Relaxed crystal structures

YNiO3 (P21/c), relaxed in HSE06:
{"group": "P2_1/n", "cell": {"a": 5.176, "b": 5.49, "c": 7.403, "beta": 90.17}, "sites": [["Y", "4e", 0.9811, 0.0718, 0.2505], ["Ni", "2b", 0.5, 0, 0], ["Ni", "2c", 0.5, 0, 0.5], ["O", "4e", 0.102, 0.4677, 0.24], ["O", "4e", 0.7052, 0.313, 0.0495], ["O", "4e", 0.182, 0.2106, 0.9463]]}

Nd4Ni4O11 (P-1), relaxed in r2SCAN+U:
{"group": "P-1", "cell": {"a": 7.703, "b": 7.712, "c": 7.48, "alpha": 92.64, "beta": 91.87, "gamma": 90.8}, "sites": [["Nd", "2i", 0.2646, 0.2606, 0.2533], ["Nd", "2i", 0.7581, 0.2482, 0.2441], ["Nd", "2i", 0.2597, 0.7511, 0.2548], ["Nd", "2i", 0.7472, 0.7381, 0.2495], ["Ni", "1a", 0, 0, 0], ["Ni", "1b", 0, 0, 0.5], ["Ni", "1c", 0, 0.5, 0], ["Ni", "1d", 0.5, 0, 0], ["Ni", "1e", 0.5, 0.5, 0], ["Ni", "1f", 0.5, 0, 0.5], ["Ni", "1g", 0, 0.5, 0.5], ["Ni", "1h", 0.5, 0.5, 0.5], ["O", "2i", 0.2341, 0.036, 0.9542], ["O", "2i", 0.2353, 0.9533, 0.525], ["O", "2i", 0.2554, 0.4688, 0.0359], ["O", "2i", 0.2461, 0.5331, 0.4589], ["O", "2i", 0.9573, 0.236, -0.0083], ["O", "2i", 0.0466, 0.2326, 0.4654], ["O", "2i", 0.5273, 0.2547, 0.9629], ["O", "2i", 0.4647, 0.2479, 0.5315], ["O", "2i", 0.4577, 0.0286, 0.252], ["O", "2i", 0.9514, 0.5094, 0.2537], ["O", "2i", 0.5401, 0.4646, 0.2454]]}

Sm4Ni4O11 (P-1), relaxed in r2SCAN+U:
{"group": "P-1", "cell": {"a": 7.511, "b": 7.692, "c": 7.603, "alpha": 90.61, "beta": 89.31, "gamma": 88}, "sites": [["Sm", "2i", 0.291, 0.2755, 0.2547], ["Sm", "2i", 0.7752, 0.2855, 0.2486], ["Sm", "2i", 0.2785, 0.7725, 0.2537], ["Sm", "2i", 0.7916, 0.768, 0.2596], ["Ni", "1a", 0, 0, 0], ["Ni", "1b", 0, 0, 0.5], ["Ni", "1c", 0, 0.5, 0], ["Ni", "1d", 0.5, 0, 0], ["Ni", "1e", 0.5, 0.5, 0], ["Ni", "1f", 0.5, 0, 0.5], ["Ni", "1g", 0, 0.5, 0.5], ["Ni", "1h", 0.5, 0.5, 0.5], ["O", "2i", 0.2542, 0.447, 0.9572], ["O", "2i", 0.2537, 0.0443, 0.4471], ["O", "2i", 0.2448, 0.4493, 0.5361], ["O", "2i", 0.9551, 0.2365, 0.9546], ["O", "2i", 0.5486, 0.2322, 0.0496], ["O", "2i", 0.9522, 0.2565, 0.539], ["O", "2i", 0.5462, 0.246, 0.457], ["O", "2i", 0.9481, 0.0329, 0.2377], ["O", "2i", 0.534, 0.9395, 0.2336], ["O", "2i", 0.0351, 0.4539, 0.2532], ["O", "2i", 0.4535, 0.5264, 0.2484]]}

PmNiO3 (P21/m), relaxed in r2SCAN+U:
{"group": "P2_1/m", "cell": {"a": 3.219, "b": 7.196, "c": 4.978, "beta": 103.9}, "sites": [["Pm", "2e", 0.2732, 0.25, 0.5019], ["Ni", "2a", 0, 0, 0], ["O", "2e", 0.9223, 0.25, 0.8649], ["O", "4f", 0.3313, 0.5485, 0.7334]]}
